Relaxed structures from a DFT study of these cases:
- bis(ethylcyclopentadienyl)ruthenium adsorbed on a full inhibitor layer of 2,2,6,6-tetramethyl-3,5-heptanedione (enol) (bound by Hthd → C11H19O2* + ½ H2; 1.3 per nm²) on bare Cu(111)
- the reaction Ru(EtCp)2 → C14H17Ru* + H* (by C-H scission; Ru(EtCp)2 = bis(ethylcyclopentadienyl)ruthenium) at a full inhibitor layer of 2,2,6,6-tetramethyl-3,5-heptanedione (enol) (bound by Hthd → C11H19O2* + ½ H2; 1.3 per nm²) on bare Cu(111)
- bis(ethylcyclopentadienyl)ruthenium adsorbed on a full inhibitor layer of 2,2,6,6-tetramethyl-3,5-heptanedione (enol) (bound by Hthd → C11H19O2* + ½ H2; 1.3 per nm²), less one molecule per cell, on bare Cu(111)
- the reaction Ru(EtCp)2 → C14H17Ru* + H* (by C-H scission; Ru(EtCp)2 = bis(ethylcyclopentadienyl)ruthenium) at a full inhibitor layer of 2,2,6,6-tetramethyl-3,5-heptanedione (enol) (bound by Hthd → C11H19O2* + ½ H2; 1.3 per nm²), less one molecule per cell, on bare Cu(111)

They can include metastable forms and reference structures, such as a clean host or a free molecule. Learned potentials proposed many of the starting structures, and made any amorphous part.

A slab (C25Cu108H37O2Ru), relaxed in r2SCAN+rVV10 with the first 54 atoms held:
173
Lattice="13.0813 0 0 -6.5407 11.3288 0 0 0 27.5" pbc="T T F"
Cu 2.907 0 6
Cu 7.267 0 6
Cu 11.628 0 6
Cu 0.727 1.259 6
Cu 5.087 1.259 6
Cu 9.448 1.259 6
Cu -1.454 2.518 6
Cu 2.907 2.518 6
Cu 7.267 2.518 6
Cu 0.727 3.776 6
Cu 5.087 3.776 6
Cu 9.448 3.776 6
Cu -1.454 5.035 6
Cu 2.907 5.035 6
Cu 7.267 5.035 6
Cu -3.634 6.294 6
Cu 0.727 6.294 6
Cu 5.087 6.294 6
Cu -1.454 7.553 6
Cu 2.907 7.553 6
Cu 7.267 7.553 6
Cu -3.634 8.811 6
Cu 0.727 8.811 6
Cu 5.087 8.811 6
Cu -5.814 10.07 6
Cu -1.453 10.07 6
Cu 2.907 10.07 6
Cu 1.454 0 8.055
Cu 5.814 0 8.055
Cu 10.174 0 8.055
Cu -0.727 1.259 8.055
Cu 3.634 1.259 8.055
Cu 7.994 1.259 8.055
Cu 1.454 2.518 8.055
Cu 5.814 2.518 8.055
Cu 10.174 2.518 8.055
Cu -0.727 3.776 8.055
Cu 3.634 3.776 8.055
Cu 7.994 3.776 8.055
Cu -2.907 5.035 8.055
Cu 1.454 5.035 8.055
Cu 5.814 5.035 8.055
Cu -0.727 6.294 8.055
Cu 3.634 6.294 8.055
Cu 7.994 6.294 8.055
Cu -2.907 7.553 8.055
Cu 1.454 7.553 8.055
Cu 5.814 7.553 8.055
Cu -5.087 8.811 8.055
Cu -0.727 8.811 8.055
Cu 3.634 8.811 8.055
Cu -2.907 10.07 8.055
Cu 1.454 10.07 8.055
Cu 5.814 10.07 8.055
Cu 2.174 1.243 10.104
Cu 10.905 1.236 10.093
Cu 6.556 1.26 10.12
Cu 0.001 2.499 10.094
Cu 4.365 2.498 10.077
Cu 8.72 2.526 10.129
Cu 2.181 3.763 10.079
Cu 6.543 3.75 10.107
Cu -0.035 5.024 10.114
Cu 4.359 5.021 10.088
Cu 8.725 5.015 10.122
Cu -2.187 6.274 10.118
Cu 2.17 6.271 10.089
Cu 6.535 6.297 10.077
Cu -0.003 7.538 10.083
Cu 4.352 7.541 10.085
Cu 8.708 7.554 10.081
Cu -2.2 8.8 10.089
Cu 2.169 8.785 10.078
Cu 6.539 8.821 10.114
Cu -0.014 10.049 10.09
Cu -4.39 10.063 10.121
Cu 4.364 10.065 10.117
Cu -2.184 11.313 10.089
Cu 2.169 11.308 10.074
Cu 10.886 3.762 10.168
Cu 6.536 11.317 10.183
Cu 5.08 1.235 12.127
Cu 9.407 1.198 12.059
Cu 2.96 2.54 12.098
Cu 11.638 2.457 12.107
Cu 0.757 3.809 12.08
Cu 5.08 3.77 12.123
Cu 2.908 5.03 12.138
Cu 7.228 5.045 12.076
Cu 0.729 6.296 12.138
Cu 5.065 6.27 12.12
Cu 9.416 6.322 12.091
Cu 2.886 7.525 12.125
Cu -1.442 7.551 12.098
Cu 5.065 8.749 12.121
Cu 0.708 8.782 12.139
Cu -1.452 10.049 12.139
Cu 2.846 10.012 12.096
Cu -3.597 11.299 12.13
Cu 0.703 11.283 12.122
Cu 0.811 1.312 12.161
Cu 7.228 2.485 12.222
Cu -1.443 5.043 12.249
Cu 7.233 7.528 12.154
Cu -3.624 8.811 12.161
Cu 4.998 11.275 12.211
Cu 9.443 3.774 12.256
Cu 7.25 10.042 12.299
O 8.426 3.035 13.98
C 0.984 0.735 14.244
C -0.013 1.737 14.211
O -2.132 4.41 14.192
C 11.782 1.09 14.257
Ru 8.054 8.626 14.319
C -6.204 10.764 14.279
C 5.443 11.015 14.345
H 0.151 2.794 14.369
H -2.503 7.151 14.429
H 7.59 0.555 14.461
H 2.034 0.896 14.455
H 10.853 1.589 14.508
H 5.976 2.64 14.561
H 8.32 5.706 14.6
H 3.457 10.247 14.619
H 4.722 9.039 14.696
H 5.047 6.966 14.766
H 5.899 5.439 14.853
H 0.4 4.797 14.993
C -3.379 7.415 15.005
C 4.474 10.065 14.984
C 8.503 6.647 15.1
H 7.253 10.057 15.101
C 8.586 2.933 15.25
H -0.493 6.291 15.188
C -2.305 4.185 15.421
C 7.698 0.646 15.547
C 5.388 6.192 15.458
C 6.127 2.594 15.643
C -0.12 5.417 15.727
H 8.68 0.261 15.828
C 9.663 3.485 15.946
H 4.51 5.721 15.904
C -3.51 8.563 15.854
H 6.935 0.015 16.01
C 7.531 2.102 16.003
C 7.61 7.3 16.016
H -2.765 9.33 16.003
H 5.38 1.908 16.051
H 5.941 3.586 16.058
C -1.243 4.666 16.438
H -0.197 2.735 16.525
H 0.616 5.758 16.459
C 6.306 6.776 16.524
C -4.788 8.47 16.484
C 4.509 10.201 16.51
H 4.242 11.216 16.816
H 5.509 9.992 16.897
H 9.661 3.349 17.014
H -2.308 6.49 17.011
H 3.809 9.504 16.977
H 5.791 7.571 17.07
C -0.658 3.46 17.196
H -5.195 9.18 17.192
H 6.537 5.998 17.266
C 7.682 2.152 17.525
C -1.89 5.599 17.476
H -1.422 2.941 17.777
H 8.627 1.719 17.859
H 7.613 3.175 17.904
H 0.108 3.815 17.89
H 6.876 1.572 17.98
H -2.686 5.101 18.032
H -1.127 5.914 18.193

A slab (C11Cu108H19O2), relaxed in r2SCAN+rVV10 with the first 54 atoms held:
140
Lattice="13.0813 0 0 -6.5407 11.3288 0 0 0 25" pbc="T T F"
Cu 2.907 0 6
Cu 7.267 0 6
Cu 11.628 0 6
Cu 0.727 1.259 6
Cu 5.087 1.259 6
Cu 9.448 1.259 6
Cu -1.454 2.518 6
Cu 2.907 2.518 6
Cu 7.267 2.518 6
Cu 0.727 3.776 6
Cu 5.087 3.776 6
Cu 9.448 3.776 6
Cu -1.454 5.035 6
Cu 2.907 5.035 6
Cu 7.267 5.035 6
Cu -3.634 6.294 6
Cu 0.727 6.294 6
Cu 5.087 6.294 6
Cu -1.454 7.553 6
Cu 2.907 7.553 6
Cu 7.267 7.553 6
Cu -3.634 8.811 6
Cu 0.727 8.811 6
Cu 5.087 8.811 6
Cu -5.814 10.07 6
Cu -1.453 10.07 6
Cu 2.907 10.07 6
Cu 1.454 0 8.056
Cu 5.814 0 8.056
Cu 10.174 0 8.056
Cu -0.727 1.259 8.056
Cu 3.634 1.259 8.056
Cu 7.994 1.259 8.056
Cu 1.454 2.518 8.056
Cu 5.814 2.518 8.056
Cu 10.174 2.518 8.056
Cu -0.727 3.776 8.056
Cu 3.634 3.776 8.056
Cu 7.994 3.776 8.056
Cu -2.907 5.035 8.056
Cu 1.454 5.035 8.056
Cu 5.814 5.035 8.056
Cu -0.727 6.294 8.056
Cu 3.634 6.294 8.056
Cu 7.994 6.294 8.056
Cu -2.907 7.553 8.056
Cu 1.454 7.553 8.056
Cu 5.814 7.553 8.056
Cu -5.087 8.811 8.056
Cu -0.727 8.811 8.056
Cu 3.634 8.811 8.056
Cu -2.907 10.07 8.056
Cu 1.454 10.07 8.056
Cu 5.814 10.07 8.056
Cu 2.171 1.246 10.095
Cu 10.892 1.243 10.086
Cu 6.539 1.256 10.114
Cu -0.003 2.504 10.089
Cu 4.351 2.501 10.087
Cu 8.713 2.516 10.133
Cu 2.177 3.767 10.091
Cu 6.54 3.764 10.114
Cu 10.884 3.767 10.132
Cu -0.019 5.02 10.112
Cu 4.353 5.03 10.089
Cu 8.717 5.016 10.132
Cu -2.192 6.274 10.115
Cu 2.179 6.284 10.087
Cu 6.537 6.276 10.114
Cu -0.006 7.539 10.088
Cu 4.351 7.549 10.092
Cu 8.714 7.532 10.115
Cu -2.196 8.801 10.09
Cu 2.172 8.799 10.094
Cu 6.528 8.803 10.092
Cu -4.377 10.06 10.091
Cu -0.015 10.055 10.091
Cu 4.35 10.059 10.097
Cu -2.194 11.311 10.087
Cu 2.167 11.311 10.089
Cu 6.531 11.318 10.098
Cu 0.723 1.231 12.14
Cu 5.047 1.225 12.12
Cu 9.457 1.191 12.117
Cu 2.884 2.492 12.133
Cu 11.649 2.454 12.113
Cu 0.737 3.743 12.127
Cu 5.024 3.76 12.096
Cu 2.886 5.023 12.135
Cu 0.744 6.291 12.117
Cu 5.05 6.294 12.132
Cu 2.894 7.538 12.14
Cu -1.442 7.578 12.1
Cu 7.236 7.567 12.144
Cu -3.65 8.821 12.136
Cu 0.725 8.801 12.132
Cu 5.07 8.797 12.138
Cu 2.897 10.04 12.139
Cu -1.468 10.062 12.135
Cu 7.252 10.058 12.139
Cu -3.652 11.309 12.137
Cu 0.716 11.286 12.129
Cu 5.083 11.295 12.142
Cu 7.212 2.44 12.177
Cu 9.469 3.7 12.19
Cu -1.385 5.022 12.172
Cu 7.209 5.075 12.158
Cu 9.414 6.342 12.161
O 7.842 3.748 13.739
O -2.808 5.093 13.736
H 5.3 3.545 14.326
H -1.086 6.981 14.307
H 6.728 1.473 14.539
H -0.318 4.581 14.566
C 7.936 3.87 15.02
C 10.134 5.062 15.018
C 5.481 3.785 15.381
C -1.415 6.998 15.354
H -2.26 7.686 15.434
H 5.435 4.871 15.492
C 6.872 1.707 15.598
C 9.002 4.528 15.638
C -0.592 4.639 15.624
C 6.829 3.221 15.85
C -1.778 5.592 15.846
H 7.825 1.277 15.914
H -0.584 7.394 15.942
H 4.669 3.337 15.957
H -0.827 3.629 15.971
H 6.068 1.22 16.155
H 0.278 5.005 16.173
H 8.976 4.575 16.711
C -2.081 5.661 17.344
C 6.973 3.476 17.351
H 6.948 4.542 17.586
H -2.932 6.312 17.555
H 7.895 3.048 17.75
H -2.277 4.674 17.767
H 6.138 3.001 17.869
H -1.21 6.071 17.86

A slab (C11Cu108H19O2), relaxed in r2SCAN+rVV10 with the first 54 atoms held:
140
Lattice="13.0813 0 0 -6.5407 11.3288 0 0 0 25" pbc="T T F"
Cu 2.907 0 6
Cu 7.267 0 6
Cu 11.628 0 6
Cu 0.727 1.259 6
Cu 5.087 1.259 6
Cu 9.448 1.259 6
Cu -1.454 2.518 6
Cu 2.907 2.518 6
Cu 7.267 2.518 6
Cu 0.727 3.776 6
Cu 5.087 3.776 6
Cu 9.448 3.776 6
Cu -1.454 5.035 6
Cu 2.907 5.035 6
Cu 7.267 5.035 6
Cu -3.634 6.294 6
Cu 0.727 6.294 6
Cu 5.087 6.294 6
Cu -1.454 7.553 6
Cu 2.907 7.553 6
Cu 7.267 7.553 6
Cu -3.634 8.811 6
Cu 0.727 8.811 6
Cu 5.087 8.811 6
Cu -5.814 10.07 6
Cu -1.453 10.07 6
Cu 2.907 10.07 6
Cu 1.454 0 8.056
Cu 5.814 0 8.056
Cu 10.174 0 8.056
Cu -0.727 1.259 8.056
Cu 3.634 1.259 8.056
Cu 7.994 1.259 8.056
Cu 1.454 2.518 8.056
Cu 5.814 2.518 8.056
Cu 10.174 2.518 8.056
Cu -0.727 3.776 8.056
Cu 3.634 3.776 8.056
Cu 7.994 3.776 8.056
Cu -2.907 5.035 8.056
Cu 1.454 5.035 8.056
Cu 5.814 5.035 8.056
Cu -0.727 6.294 8.056
Cu 3.634 6.294 8.056
Cu 7.994 6.294 8.056
Cu -2.907 7.553 8.056
Cu 1.454 7.553 8.056
Cu 5.814 7.553 8.056
Cu -5.087 8.811 8.056
Cu -0.727 8.811 8.056
Cu 3.634 8.811 8.056
Cu -2.907 10.07 8.056
Cu 1.454 10.07 8.056
Cu 5.814 10.07 8.056
Cu 2.172 1.243 10.086
Cu 10.899 1.246 10.089
Cu 6.534 1.257 10.133
Cu -0.003 2.508 10.091
Cu 4.361 2.505 10.114
Cu 8.705 2.509 10.132
Cu 2.174 3.772 10.089
Cu 6.537 3.756 10.134
Cu 10.883 3.762 10.114
Cu -0.001 5.025 10.088
Cu 4.357 5.016 10.114
Cu 8.709 5.015 10.115
Cu -2.185 6.281 10.088
Cu 2.173 6.29 10.091
Cu 6.535 6.272 10.114
Cu -0.007 7.541 10.094
Cu 4.349 7.545 10.092
Cu 8.706 7.542 10.089
Cu -2.194 8.796 10.091
Cu 2.171 8.801 10.098
Cu 6.525 8.801 10.091
Cu -4.373 10.052 10.088
Cu -0.012 10.053 10.089
Cu 4.351 10.06 10.098
Cu -2.182 11.326 10.113
Cu 2.173 11.314 10.086
Cu 6.532 11.316 10.095
Cu 0.704 1.233 12.132
Cu 9.469 1.198 12.115
Cu 2.844 2.502 12.095
Cu 11.638 2.485 12.128
Cu 0.707 3.765 12.134
Cu -1.437 5.033 12.12
Cu 2.872 5.035 12.132
Cu -3.621 6.319 12.099
Cu 0.718 6.28 12.137
Cu 5.058 6.309 12.143
Cu -1.454 7.54 12.134
Cu 2.891 7.539 12.136
Cu 7.252 7.562 12.134
Cu -3.648 8.802 12.135
Cu 0.717 8.781 12.139
Cu 5.073 8.8 12.138
Cu -1.464 10.026 12.129
Cu 2.904 10.037 12.143
Cu 7.25 10.051 12.137
Cu -3.673 11.295 12.119
Cu 0.737 11.261 12.116
Cu 5.084 11.302 12.14
Cu 5.032 1.181 12.176
Cu 7.288 2.442 12.192
Cu 5.029 3.816 12.159
Cu 9.512 3.766 12.173
Cu 7.234 5.083 12.163
O 5.645 2.488 13.741
O 8.077 3.832 13.742
H 3.11 2.263 14.331
H 9.579 5.883 14.351
H 4.552 0.192 14.526
H 10.609 3.569 14.501
C 5.746 2.593 15.024
C 7.936 3.799 15.024
C 3.29 2.489 15.389
C 9.317 5.827 15.414
H 3.234 3.573 15.518
C 4.699 0.419 15.587
C 6.814 3.245 15.644
C 10.341 3.537 15.563
H 8.43 6.443 15.576
H 10.196 2.491 15.844
C 4.644 1.931 15.85
C 9.085 4.374 15.851
H -0.882 11.325 15.895
H 2.483 2.024 15.959
H -2.931 6.255 15.975
H -1.895 3.937 16.127
H -2.638 11.249 16.144
H 6.796 3.279 16.717
C 4.788 2.177 17.353
C 8.815 4.354 17.356
H 4.759 3.241 17.596
H 7.928 4.933 17.618
H 5.711 1.75 17.748
H 8.695 3.336 17.734
H 3.955 1.695 17.869
H 9.667 4.799 17.873

A slab (C25Cu108H37O2Ru), relaxed in r2SCAN+rVV10 with the first 54 atoms held:
173
Lattice="13.0813 0 0 -6.5407 11.3288 0 0 0 27.5" pbc="T T F"
Cu 2.907 0 6
Cu 7.267 0 6
Cu 11.628 0 6
Cu 0.727 1.259 6
Cu 5.087 1.259 6
Cu 9.448 1.259 6
Cu -1.454 2.518 6
Cu 2.907 2.518 6
Cu 7.267 2.518 6
Cu 0.727 3.776 6
Cu 5.087 3.776 6
Cu 9.448 3.776 6
Cu -1.454 5.035 6
Cu 2.907 5.035 6
Cu 7.267 5.035 6
Cu -3.634 6.294 6
Cu 0.727 6.294 6
Cu 5.087 6.294 6
Cu -1.454 7.553 6
Cu 2.907 7.553 6
Cu 7.267 7.553 6
Cu -3.634 8.811 6
Cu 0.727 8.811 6
Cu 5.087 8.811 6
Cu -5.814 10.07 6
Cu -1.453 10.07 6
Cu 2.907 10.07 6
Cu 1.454 0 8.055
Cu 5.814 0 8.055
Cu 10.174 0 8.055
Cu -0.727 1.259 8.055
Cu 3.634 1.259 8.055
Cu 7.994 1.259 8.055
Cu 1.454 2.518 8.055
Cu 5.814 2.518 8.055
Cu 10.174 2.518 8.055
Cu -0.727 3.776 8.055
Cu 3.634 3.776 8.055
Cu 7.994 3.776 8.055
Cu -2.907 5.035 8.055
Cu 1.454 5.035 8.055
Cu 5.814 5.035 8.055
Cu -0.727 6.294 8.055
Cu 3.634 6.294 8.055
Cu 7.994 6.294 8.055
Cu -2.907 7.553 8.055
Cu 1.454 7.553 8.055
Cu 5.814 7.553 8.055
Cu -5.087 8.811 8.055
Cu -0.727 8.811 8.055
Cu 3.634 8.811 8.055
Cu -2.907 10.07 8.055
Cu 1.454 10.07 8.055
Cu 5.814 10.07 8.055
Cu 2.173 1.25 10.087
Cu 6.532 1.225 10.086
Cu 10.874 1.242 10.119
Cu -0.005 2.503 10.091
Cu 4.361 2.523 10.104
Cu 8.727 2.49 10.101
Cu 2.181 3.786 10.114
Cu 6.54 3.774 10.123
Cu 10.896 3.761 10.094
Cu 0.003 5.022 10.079
Cu 4.36 5.015 10.099
Cu 8.698 5.018 10.142
Cu -2.203 6.27 10.106
Cu 2.186 6.308 10.109
Cu 6.528 6.266 10.14
Cu -0.004 7.545 10.079
Cu 4.342 7.546 10.087
Cu 8.727 7.528 10.108
Cu -2.189 8.801 10.084
Cu 2.187 8.785 10.134
Cu 6.536 8.802 10.072
Cu -4.367 10.058 10.083
Cu -0.007 10.07 10.095
Cu 4.333 10.066 10.098
Cu -2.199 11.311 10.08
Cu 2.173 11.303 10.149
Cu 6.529 11.321 10.088
Cu 7.281 2.447 12.047
Cu 11.647 0.004 12.114
Cu 5.046 1.216 12.08
Cu 0.728 1.251 12.134
Cu 2.882 2.501 12.123
Cu 11.64 2.494 12.138
Cu 9.476 3.695 12.113
Cu 0.725 3.763 12.135
Cu -1.431 4.998 12.099
Cu 0.696 6.277 12.096
Cu 5.059 6.316 12.138
Cu -1.476 7.546 12.101
Cu 7.255 7.571 12.102
Cu -3.648 8.817 12.134
Cu 0.656 8.796 12.085
Cu 5.121 8.815 12.07
Cu -5.799 10.073 12.108
Cu -1.499 10.055 12.131
Cu -3.652 11.321 12.14
Cu 5.058 3.714 12.172
Cu 2.883 5.044 12.164
Cu 7.257 5.018 12.233
Cu -3.626 6.31 12.187
Cu 2.912 10.036 12.222
Cu 0.686 11.282 12.209
Cu 9.448 1.178 12.272
Cu 2.915 7.582 12.351
H 3.654 6.226 13.135
O 6.223 4.319 13.945
O 8.92 5.263 13.9
C 2.8 9.163 13.999
H 5.318 10.363 14.073
H 6.174 1.614 14.222
H 0.692 8.309 14.176
H -1.968 6.706 14.326
H 8.616 2.684 14.53
H 3.653 4.046 14.523
Ru 1.909 10.976 14.544
H 6.026 7.988 14.707
C 1.585 8.691 14.668
C 6.935 1.262 14.904
H 11.4 1.481 14.875
H -1.653 5.1 14.985
C 8.231 1.834 15.073
H 4.404 2.545 15.068
C 8.681 5.504 15.137
C 3.697 9.449 15.109
C 5.108 9.933 15.068
C 6.325 4.61 15.182
H -3.803 8.143 15.182
H 7.149 9.249 15.225
H 10.76 3.053 15.316
C -1.947 6.118 15.25
C 4.045 3.521 15.398
C 6.142 8.853 15.37
H 4.218 6.259 15.616
C 11.187 2.134 15.724
C 6.796 0.187 15.827
C 7.466 5.201 15.755
H 5.253 10.759 15.77
H -1.169 6.544 15.889
H -0.615 10.885 15.931
C -3.292 6.177 15.969
C 1.904 8.349 16.032
C 8.903 1.126 16.113
H 3.209 3.358 16.083
C 5.126 4.334 16.104
H -0.948 2.392 16.205
C -3.679 7.653 16.153
C 3.16 8.814 16.296
H 6.056 8.497 16.399
C 4.525 5.694 16.498
C 7.997 0.121 16.596
C 10.231 1.469 16.703
H 1.241 7.833 16.714
H 8.471 7.755 16.713
H -2.886 8.174 16.696
H 7.393 5.439 16.804
H 10.676 0.567 17.131
H 6.049 2.631 17.11
H 3.639 5.535 17.118
H 5.235 6.301 17.062
H 10.167 4.445 17.237
H 3.689 8.742 17.238
C -3.142 5.507 17.343
C 5.571 3.578 17.365
H 1.668 10.742 17.381
H 10.045 2.14 17.553
H -2.317 5.979 17.883
H 4.693 3.363 17.979
H 6.266 4.157 17.974
H 9.045 5.606 17.958

A slab (C25Cu108H37O2Ru), relaxed in r2SCAN+rVV10 with the first 54 atoms held:
173
Lattice="13.0813 0 0 -6.5407 11.3288 0 0 0 27.5" pbc="T T F"
Cu 2.907 0 6
Cu 7.267 0 6
Cu 11.628 0 6
Cu 0.727 1.259 6
Cu 5.087 1.259 6
Cu 9.448 1.259 6
Cu -1.454 2.518 6
Cu 2.907 2.518 6
Cu 7.267 2.518 6
Cu 0.727 3.776 6
Cu 5.087 3.776 6
Cu 9.448 3.776 6
Cu -1.454 5.035 6
Cu 2.907 5.035 6
Cu 7.267 5.035 6
Cu -3.634 6.294 6
Cu 0.727 6.294 6
Cu 5.087 6.294 6
Cu -1.454 7.553 6
Cu 2.907 7.553 6
Cu 7.267 7.553 6
Cu -3.634 8.811 6
Cu 0.727 8.811 6
Cu 5.087 8.811 6
Cu -5.814 10.07 6
Cu -1.453 10.07 6
Cu 2.907 10.07 6
Cu 1.454 0 8.055
Cu 5.814 0 8.055
Cu 10.174 0 8.055
Cu -0.727 1.259 8.055
Cu 3.634 1.259 8.055
Cu 7.994 1.259 8.055
Cu 1.454 2.518 8.055
Cu 5.814 2.518 8.055
Cu 10.174 2.518 8.055
Cu -0.727 3.776 8.055
Cu 3.634 3.776 8.055
Cu 7.994 3.776 8.055
Cu -2.907 5.035 8.055
Cu 1.454 5.035 8.055
Cu 5.814 5.035 8.055
Cu -0.727 6.294 8.055
Cu 3.634 6.294 8.055
Cu 7.994 6.294 8.055
Cu -2.907 7.553 8.055
Cu 1.454 7.553 8.055
Cu 5.814 7.553 8.055
Cu -5.087 8.811 8.055
Cu -0.727 8.811 8.055
Cu 3.634 8.811 8.055
Cu -2.907 10.07 8.055
Cu 1.454 10.07 8.055
Cu 5.814 10.07 8.055
Cu 2.175 1.247 10.083
Cu 6.524 1.242 10.072
Cu 10.881 1.247 10.107
Cu 0.001 2.503 10.087
Cu 4.362 2.522 10.113
Cu 8.716 2.488 10.086
Cu 2.181 3.787 10.112
Cu 10.902 3.763 10.08
Cu 0 5.024 10.085
Cu 4.357 5.015 10.1
Cu 8.69 5.028 10.138
Cu -2.206 6.269 10.116
Cu 2.178 6.307 10.109
Cu 6.521 6.265 10.139
Cu 0.001 7.544 10.09
Cu 8.725 7.526 10.105
Cu 4.341 7.55 10.096
Cu -2.185 8.796 10.084
Cu 2.189 8.788 10.14
Cu 6.538 8.803 10.072
Cu -4.365 10.058 10.084
Cu -0.001 10.055 10.096
Cu 4.34 10.066 10.098
Cu -2.193 11.316 10.081
Cu 2.178 11.298 10.132
Cu 6.527 11.319 10.092
Cu 6.542 3.774 10.152
Cu 11.649 0.005 12.13
Cu 0.728 1.249 12.127
Cu 5.057 1.212 12.107
Cu 7.283 2.435 12.094
Cu -1.437 2.509 12.115
Cu 2.872 2.498 12.118
Cu 9.475 3.71 12.065
Cu 0.719 3.762 12.137
Cu -1.449 5 12.127
Cu 0.68 6.266 12.119
Cu 5.042 6.324 12.135
Cu -1.472 7.538 12.112
Cu 7.253 7.58 12.087
Cu -3.643 8.818 12.117
Cu 0.683 8.774 12.123
Cu 5.136 8.827 12.084
Cu -5.799 10.079 12.121
Cu -1.492 10.054 12.113
Cu -3.648 11.321 12.136
Cu 0.674 11.313 12.135
Cu 9.466 1.202 12.206
Cu 5.043 3.701 12.18
Cu 2.866 5.043 12.159
Cu -3.601 6.288 12.206
Cu 2.952 10.035 12.227
Cu 7.252 4.995 12.257
Cu 2.884 7.58 12.341
H 3.61 6.244 13.121
O 5.853 4.486 13.929
O 8.377 5.722 13.905
C 2.63 9.225 14.017
H 0.314 9.179 14.059
H 5.397 8.106 14.327
Ru 2.017 11.281 14.33
H 3.661 3.166 14.446
H -3.035 7.65 14.419
H 12.039 0.927 14.5
H 7.012 2.482 14.46
H 9.682 2.741 14.546
C 1.276 9.098 14.576
H 5.282 9.814 14.657
H -2.268 5.234 14.751
C 7.687 1.867 15.034
H 4.861 2.029 15.057
C 9.104 1.988 15.063
C 3.505 8.74 15.07
C 4.991 8.833 15.06
C 5.981 4.576 15.194
C 8.208 5.734 15.175
H -1.114 2.489 15.309
H 3.47 5.501 15.343
C 4.17 2.823 15.351
C 12.093 1.417 15.478
C -3.35 7.693 15.466
H -4.194 8.384 15.53
C 7.071 5.217 15.806
C -2.511 5.358 15.811
C 1.372 8.466 15.837
C 7.319 0.77 15.868
H 0.018 1.258 15.87
H 6.315 0.412 16.039
C 9.631 0.993 15.955
H 3.412 2.39 16.008
C 9.371 6.302 16
H -2.519 8.107 16.043
C 4.865 3.98 16.069
C 2.721 8.262 16.13
H 10.364 4.374 16.241
C 3.836 5.099 16.289
H -1.631 5.774 16.308
H 6.754 8.806 16.305
C 11.043 0.858 16.423
C 5.688 8.588 16.392
C 8.52 0.251 16.458
H 0.532 8.174 16.453
H 4.7 11.134 16.632
H 5.592 7.548 16.705
H 2.981 4.708 16.848
H 7.058 5.257 16.881
H 4.271 5.917 16.863
H 3.104 7.872 17.063
H 2.045 10.738 17.131
H 5.278 9.217 17.186
H 6.213 2.798 17.322
H 11.113 1.373 17.391
C 5.382 3.497 17.43
C 9.058 6.416 17.493
H 8.201 7.067 17.677
H 8.861 5.442 17.945
H 4.571 2.988 17.955
H -3.16 6.847 18.003
H 5.707 4.323 18.064
